Relaxed crystal structures

ThTe5 (Cmcm), relaxed in r2SCAN+rVV10:
{"group": "Cmcm", "cell": {"a": 4.39, "b": 40.811, "c": 4.361}, "sites": [["Th", "4c", 0, 0.1954, 0.25], ["Te", "4c", 0, 0.2779, 0.25], ["Te", "4c", 0, 0.8624, 0.25], ["Te", "4c", 0, 0.6377, 0.25], ["Te", "4c", 0, 0.0517, 0.25], ["Te", "4c", 0, 0.4562, 0.25]]}

ThTe5 (P4/nmm), relaxed in r2SCAN+rVV10:
{"group": "P4/nmm", "origin": 2, "cell": {"a": 4.433, "c": 20.416}, "sites": [["Th", "2c", 0.25, 0.25, 0.1081], ["Te", "2c", 0.25, 0.25, 0.9445], ["Te", "4f", 0.75, 0.25, 0.2219], ["Te", "4f", 0.75, 0.25, 0.4192]]}

Y2CoTe6 (Amm2), relaxed in r2SCAN+rVV10:
{"group": "Amm2", "cell": {"a": 4.357, "b": 4.368, "c": 26.037}, "sites": [["Y", "2a", 0, 0, 0.0807], ["Y", "2b", 0.5, 0, 0.4169], ["Co", "2b", 0.5, 0, 0.6363], ["Te", "2b", 0.5, 0, 0.542], ["Te", "2a", 0, 0, 0.9563], ["Te", "2b", 0.5, 0, 0.1837], ["Te", "2a", 0, 0, 0.6839], ["Te", "2b", 0.5, 0, 0.8238], ["Te", "2a", 0, 0, 0.3248]]}

ThTe5 (P4/mcc), relaxed in r2SCAN+rVV10:
{"group": "P4/mcc", "cell": {"a": 7.231, "c": 8.169}, "sites": [["Th", "2a", 0, 0, 0.25], ["Te", "8m", 0.119, 0.3197, 0], ["Te", "2d", 0.5, 0.5, 0]]}

BiTe2 (P4/nmm), relaxed in r2SCAN+rVV10:
{"group": "P4/nmm", "origin": 2, "cell": {"a": 4.474, "c": 9.356}, "sites": [["Bi", "2c", 0.25, 0.25, 0.3039], ["Te", "2c", 0.25, 0.25, 0.6278], ["Te", "2a", 0.75, 0.25, 0]]}

Tl2ZnAlTe5 (Imm2), relaxed in r2SCAN+rVV10:
{"group": "Imm2", "cell": {"a": 4.366, "b": 4.337, "c": 30.481}, "sites": [["Tl", "2a", 0, 0, 0.1606], ["Tl", "2a", 0, 0, 0.8428], ["Al", "2b", 0, 0.5, 0.0481], ["Zn", "2b", 0, 0.5, 0.4426], ["Te", "2a", 0, 0, -0.0038], ["Te", "2a", 0, 0, 0.5973], ["Te", "2a", 0, 0, 0.3957], ["Te", "2b", 0, 0.5, 0.2479], ["Te", "2b", 0, 0.5, 0.7476]]}

Tl2HgGaTe5 (Imm2), relaxed in r2SCAN+rVV10:
{"group": "Imm2", "cell": {"a": 4.382, "b": 4.41, "c": 30.832}, "sites": [["Tl", "2a", 0, 0, 0.1568], ["Tl", "2a", 0, 0, 0.8366], ["Ga", "2b", 0, 0.5, 0.0506], ["Hg", "2b", 0, 0.5, 0.4386], ["Te", "2a", 0, 0, 0.0002], ["Te", "2a", 0, 0, 0.5999], ["Te", "2a", 0, 0, 0.3846], ["Te", "2b", 0, 0.5, 0.243], ["Te", "2b", 0, 0.5, 0.7431]]}

TaTe2 (P63/mmc), relaxed in LDA:
{"group": "P6_3/mmc", "cell": {"a": 3.62, "c": 13.114}, "sites": [["Ta", "2b", 0, 0, 0.25], ["Te", "4f", "1/3", "2/3", 0.1126]]}

Tl2CdInTe5 (Imm2), relaxed in r2SCAN+rVV10:
{"group": "Imm2", "cell": {"a": 4.455, "b": 4.443, "c": 31.407}, "sites": [["Tl", "2a", 0, 0, 0.165], ["Tl", "2a", 0, 0, 0.8406], ["In", "2b", 0, 0.5, 0.0552], ["Cd", "2b", 0, 0.5, 0.4405], ["Te", "2a", 0, 0, -0.0008], ["Te", "2a", 0, 0, 0.609], ["Te", "2a", 0, 0, 0.3882], ["Te", "2b", 0, 0.5, 0.2489], ["Te", "2b", 0, 0.5, 0.7488]]}
